Relaxed structures from a DFT study of an O vacancy in a stack of amorphous ZrO2 between Pt(111) electrodes

They can include metastable forms and reference structures, such as a clean host or a free molecule. Learned potentials proposed many of the starting structures, and made any amorphous part.

A periodic cell (O89Pt75Zr45), relaxed in HSE06:
209
Lattice="10.0476 0 0 0.3865 10.0402 0 0.5247 0.1948 28.5587" pbc="T T T"
Pt 5.595 2.53 0.046
Pt 4.42 7.186 0.031
Pt 9.869 8.497 0.012
Pt 8.33 3.174 0.058
Pt 3.594 4.528 0.105
Pt 6.312 5.233 0.054
Pt 5.213 9.874 0.132
Pt 9.054 5.791 0.197
Pt 7.1 7.852 0.313
Pt 1.711 0.6 2.229
Pt 4.284 1.458 2.246
Pt 1.342 8.023 2.24
Pt 7.101 2.134 2.313
Pt 9.806 2.692 2.314
Pt 2.397 3.384 2.288
Pt 3.257 6.074 2.309
Pt 4.073 8.761 2.339
Pt 6.792 9.565 2.334
Pt 9.488 10.038 2.274
Pt 5.136 4.099 2.356
Pt 7.832 4.737 2.445
Pt 0.621 5.378 2.405
Pt 5.939 6.753 2.449
Pt 8.701 7.357 2.479
Pt 5.898 1.004 4.497
Pt 8.601 1.626 4.529
Pt 1.247 2.271 4.482
Pt 3.937 2.952 4.544
Pt 2.892 7.649 4.516
Pt 3.178 0.258 4.57
Pt 6.68 3.639 4.641
Pt 9.447 4.317 4.604
Pt 2.132 4.994 4.646
Pt 4.838 5.67 4.617
Pt 5.657 8.355 4.569
Pt 8.309 9.014 4.599
Pt 0.896 9.599 4.642
Pt 7.571 6.298 4.752
Pt 10.239 6.974 4.756
Pt 5.153 9.93 6.719
Pt 7.499 0.57 6.821
Pt 10.139 1.191 6.804
Pt 2.753 1.821 6.766
Pt 5.521 2.511 6.779
Pt 8.274 3.217 6.823
Pt 0.984 3.884 6.834
Pt 4.438 7.252 6.776
Pt 3.671 4.549 6.863
Pt 6.372 5.157 6.903
Pt 1.761 6.582 6.949
Pt 7.121 7.875 6.861
Pt 2.352 9.193 6.91
Pt 9.143 5.824 7.054
Pt 9.701 8.533 7.078
Pt 9.795 2.74 9.043
Pt 4 8.842 9.018
Pt 6.663 9.46 9.03
Pt 4.426 1.425 9.065
Pt 5.927 6.763 9.083
Pt 1.687 0.761 9.212
Pt 7.066 2.088 9.187
Pt 2.52 3.345 9.159
Pt 5.179 4.044 9.181
Pt 7.859 4.673 9.227
Pt 3.293 6.181 9.162
Pt 8.985 0.083 9.252
Pt 0.564 5.372 9.26
Pt 1.214 8.128 9.328
Pt 8.521 7.372 9.357
O 1.136 5.093 11.214
O 3.599 6.512 11.249
O 9.222 0.423 11.307
O 0.864 7.976 11.327
O 8.106 6.961 11.395
Zr 3.038 4.466 11.644
Zr 1.158 1.452 11.742
Zr 5.765 6.459 11.674
O 3.876 10.081 11.828
Zr 9.285 5.003 11.873
Zr 2.798 8.37 11.935
O 9.8 2.859 12.015
Zr 7.827 1.785 12.127
Zr 9.077 8.638 12.2
O 7.239 9.883 12.184
O 4.998 4.66 12.252
O 7.612 3.87 12.359
O 2.602 2.658 12.563
O 5.058 7.997 12.878
O 1.533 9.868 12.917
Zr 5.013 0.236 13.082
O 5.742 2.14 13.246
O 9.881 5.961 13.457
O 6.671 6.085 13.451
O 2.611 4.904 13.7
Zr 6.293 4.059 13.821
O 2.451 7.723 13.802
O 8.276 1.399 13.96
O 9.057 8.602 14.124
O 3.499 0.532 14.644
O 0.974 1.689 14.554
Zr 2.326 3.066 14.625
Zr 1.371 6.231 14.713
Zr 5.575 7.259 14.787
O 6.196 9.375 14.935
Zr 1.883 9.653 14.976
O 7.847 3.909 15.233
O 0.697 4.046 15.326
Zr 9.229 2.314 15.48
O 5.335 5.183 15.464
Zr 8.19 9.224 15.847
O 7.257 7.183 15.851
O 9.771 0.202 15.982
O 1.349 7.888 16.003
O 4.209 7.886 16.165
O 2.555 5.56 16.42
Zr 4.807 9.909 16.503
O 2.89 3.053 16.664
Zr 7.558 5.383 16.698
O 7.668 1.142 16.845
O 9.48 5.649 17.024
O 2.83 10.101 16.984
Zr 4.379 4.436 17.21
O 9.901 2.551 17.395
O 6.317 3.892 17.486
Zr 0.987 4.401 17.464
Zr 2.608 7.505 17.612
O 8.939 8.593 17.558
O 4.77 1.436 17.677
O 6.182 8.971 17.745
Zr 9.616 0.406 18.088
O 4.306 6.055 18.37
O 1.389 6.211 18.49
Zr 2.815 1.824 18.601
Zr 6.638 1.964 18.599
O 7.523 6.363 18.565
O 1.035 8.666 18.782
Zr 9.626 7.149 18.862
O 4.253 3.428 19.112
O 1.711 3.537 19.133
Zr 5.611 7.683 19.108
O 1.113 0.956 19.246
O 3.69 8.371 19.166
O 8.161 0.622 19.464
O 7.455 3.316 19.814
O 9.633 5.227 19.87
O 3.341 0.862 20.311
O 5.902 1.238 20.337
O 5.887 5.961 20.334
Zr 4.229 4.942 20.45
Zr 7.688 5.114 20.36
Zr 2.119 9.367 20.524
O 8.657 7.965 20.589
O 6.038 8.532 20.918
O 2.468 5.532 20.993
Zr 0.972 4.164 21.078
Zr 7.581 9.807 21.131
O 1.064 7.702 21.32
Zr 4.409 1.732 21.755
O 2.291 2.805 21.812
O 0.728 0.344 21.919
O 4.95 3.712 21.946
O 3.386 8.713 22.06
O 4.455 6.421 22.222
O 9.777 3.121 22.349
O 8.156 5.629 22.254
Zr 9.441 7.339 22.501
O 5.833 0.446 22.662
O 10.642 5.527 22.697
Zr 2.407 6.793 22.728
Zr 5.142 8.366 22.861
O 8.235 8.999 23.031
Zr 1.154 1.703 23.168
O 3.359 1.349 23.555
Zr 5.137 5.066 23.612
Zr 9.037 4.373 23.827
O 3.006 5.061 23.877
O 1.019 7.881 23.885
O 6.909 4.085 24.05
O 8.979 1.292 24.235
O 5.985 6.859 24.151
O 3.607 7.7 24.462
O 9.084 6.256 24.62
Zr 7.188 0.223 24.72
O 5.496 9.397 24.717
O 0.928 3.351 24.853
O 1.426 0.557 25.151
Zr 3.81 0.922 25.431
O 5.819 1.75 25.354
O 4.749 4.548 25.562
Zr 1.912 8.436 25.556
Zr 2.603 4.458 25.731
O 8.604 3.575 25.818
Zr 5.373 7.7 25.899
O 7.376 8.464 25.871
Zr 9.824 1.861 25.992
Zr 6.564 3.612 26.046
O 3.193 2.552 26.41
O 2.224 6.381 26.405
Zr 8.625 6.986 26.352
O 8.142 0.804 26.51
O 10.174 8.346 26.549
O 3.696 9.185 26.497
O 6.859 5.809 26.572
Pt 3.449 2.134 28.408
Pt 7.998 0.682 28.511
Pt 0.698 1.368 28.533
Pt 1.397 4 28.492
Pt 2.219 6.619 28.455
Pt 3.111 9.465 28.47

A periodic cell (O90Pt75Zr45), relaxed in HSE06:
210
Lattice="10.0476 0 0 0.3865 10.0402 0 0.5247 0.1948 28.5587" pbc="T T T"
Pt 5.562 2.536 0.047
Pt 8.291 3.17 0.05
Pt 6.283 5.232 0.044
Pt 4.395 7.186 0.023
Pt 9.842 8.486 0.004
Pt 3.577 4.524 0.109
Pt 9.019 5.787 0.199
Pt 5.18 9.876 0.151
Pt 7.072 7.853 0.293
Pt 1.697 0.616 2.224
Pt 1.321 8.034 2.233
Pt 4.278 1.464 2.255
Pt 7.079 2.128 2.309
Pt 9.78 2.691 2.317
Pt 2.384 3.391 2.291
Pt 3.23 6.085 2.307
Pt 4.043 8.766 2.346
Pt 6.776 9.559 2.331
Pt 9.468 10.041 2.269
Pt 5.124 4.115 2.35
Pt 7.812 4.739 2.442
Pt 0.593 5.381 2.403
Pt 5.914 6.766 2.444
Pt 8.678 7.37 2.469
Pt 5.894 1.012 4.502
Pt 8.591 1.641 4.534
Pt 1.233 2.287 4.486
Pt 3.925 2.962 4.539
Pt 2.874 7.671 4.528
Pt 3.169 0.276 4.576
Pt 6.661 3.657 4.629
Pt 9.423 4.336 4.604
Pt 2.108 5.014 4.634
Pt 4.813 5.689 4.62
Pt 5.639 8.368 4.573
Pt 8.305 9.03 4.599
Pt 7.548 6.321 4.74
Pt 10.223 6.995 4.747
Pt 0.894 9.621 4.655
Pt 5.16 9.956 6.725
Pt 7.502 0.585 6.824
Pt 10.135 1.213 6.823
Pt 2.739 1.838 6.767
Pt 5.506 2.542 6.772
Pt 8.265 3.243 6.817
Pt 0.96 3.912 6.821
Pt 3.653 4.582 6.847
Pt 4.433 7.286 6.79
Pt 6.363 5.192 6.893
Pt 1.751 6.612 6.947
Pt 7.117 7.899 6.868
Pt 2.345 9.231 6.935
Pt 9.123 5.864 7.035
Pt 9.693 8.56 7.097
Pt 4.003 8.902 9.026
Pt 6.679 9.487 9.044
Pt 4.4 1.471 9.063
Pt 7.068 2.107 9.144
Pt 9.799 2.765 9.051
Pt 2.53 3.414 9.12
Pt 5.927 6.797 9.102
Pt 5.202 4.096 9.159
Pt 7.864 4.698 9.206
Pt 0.562 5.391 9.238
Pt 3.282 6.245 9.157
Pt 9.027 0.131 9.293
Pt 1.697 0.85 9.276
Pt 1.234 8.182 9.32
Pt 8.53 7.388 9.381
O 0.995 5.093 11.187
O 3.597 6.56 11.221
O 9.257 0.456 11.326
O 0.925 7.967 11.296
O 8.133 6.951 11.401
Zr 2.935 4.568 11.682
Zr 5.765 6.429 11.74
O 3.842 10.074 11.836
Zr 9.169 4.966 12.007
Zr 1.166 1.493 12.061
Zr 2.808 8.358 12.057
O 9.773 2.866 12.237
Zr 9.162 8.641 12.215
O 7.312 9.775 12.206
Zr 7.814 1.76 12.264
O 7.497 3.828 12.347
O 4.916 4.675 12.285
O 2.686 2.744 12.557
O 5.069 7.981 12.905
O 1.469 9.788 12.978
Zr 5.049 0.184 13.066
O 5.857 2.018 13.094
O 9.771 5.944 13.525
O 6.647 6.032 13.488
O 2.423 5.048 13.604
Zr 6.117 4.014 13.942
O 2.425 7.722 13.891
O 8.328 1.261 14.068
O 9.269 8.559 14.132
O 1.161 1.731 14.438
O 3.561 0.266 14.6
Zr 2.475 3.271 14.658
Zr 1.232 6.277 14.841
Zr 5.708 7.336 14.872
O 6.322 9.448 14.95
Zr 1.982 9.651 15.03
O 4.479 3.35 15.059
O 7.84 3.864 15.186
O 0.673 4.057 15.34
Zr 9.357 2.375 15.448
O 5.632 5.444 15.715
O 7.444 7.307 15.822
Zr 8.331 9.312 15.758
O 9.913 0.295 16.002
O 1.431 7.935 16.11
O 2.565 5.522 16.308
O 4.349 7.932 16.261
Zr 4.92 10.016 16.513
Zr 7.615 5.412 16.63
O 7.731 1.122 16.881
O 2.639 3.063 16.857
O 9.591 5.777 16.9
O 2.59 0.161 17.055
Zr 4.534 4.144 17.059
O 9.826 2.625 17.406
O 4.848 1.7 17.494
Zr 1.02 4.374 17.493
O 8.99 8.655 17.527
O 6.477 3.868 17.553
Zr 2.732 7.387 17.615
O 6.149 9.146 17.9
Zr 9.629 0.413 18.097
O 4.358 5.913 18.289
O 1.453 6.17 18.496
O 7.55 6.372 18.501
Zr 2.798 1.833 18.603
Zr 6.712 1.962 18.584
Zr 9.678 7.158 18.785
O 1.077 8.656 18.791
Zr 5.645 7.635 19.054
O 4.254 3.357 19.153
O 1.67 3.51 19.212
O 1.113 0.957 19.266
O 3.703 8.19 19.261
O 8.208 0.628 19.503
O 9.644 5.234 19.818
O 7.499 3.264 19.901
O 3.358 0.785 20.309
O 5.891 1.197 20.282
Zr 4.196 4.974 20.303
Zr 7.694 5.094 20.297
O 5.901 5.958 20.329
O 8.675 7.957 20.548
Zr 2.141 9.346 20.505
O 6.041 8.519 20.902
O 2.462 5.482 21.025
Zr 0.957 4.14 21.064
Zr 7.586 9.81 21.093
O 1.081 7.67 21.32
Zr 4.433 1.747 21.695
O 2.27 2.759 21.792
O 0.717 0.296 21.912
O 4.919 3.73 21.882
O 3.37 8.703 22.122
O 8.154 5.6 22.208
O 4.432 6.418 22.204
O 9.775 3.091 22.361
Zr 9.428 7.319 22.439
O 5.929 0.541 22.665
O 10.614 5.515 22.709
Zr 2.389 6.766 22.718
Zr 5.154 8.307 22.781
O 8.199 8.944 23.012
Zr 1.163 1.674 23.123
O 3.373 1.36 23.525
Zr 5.099 5.022 23.545
Zr 9.02 4.368 23.786
O 2.986 5.004 23.848
O 0.998 7.864 23.888
O 6.887 4.055 24.02
O 5.97 6.815 24.121
O 8.944 1.238 24.217
O 3.573 7.594 24.525
Zr 7.141 0.195 24.626
O 9.041 6.246 24.603
O 5.438 9.36 24.636
O 0.924 3.318 24.862
O 1.421 0.523 25.131
O 5.781 1.718 25.349
Zr 3.787 0.903 25.38
O 4.735 4.516 25.531
Zr 1.888 8.41 25.538
Zr 2.586 4.419 25.695
O 8.588 3.546 25.792
Zr 5.311 7.662 25.831
O 7.325 8.462 25.833
Zr 9.789 1.819 25.941
Zr 6.542 3.571 25.984
Zr 8.572 6.995 26.304
O 3.178 2.52 26.42
O 2.164 6.316 26.42
O 8.1 0.801 26.495
O 3.683 9.179 26.49
O 6.845 5.781 26.575
O 10.152 8.32 26.559
Pt 3.397 2.128 28.412
Pt 2.193 6.598 28.448
Pt 7.966 0.685 28.486
Pt 0.662 1.356 28.531
Pt 1.365 3.987 28.523
Pt 3.09 9.444 28.458
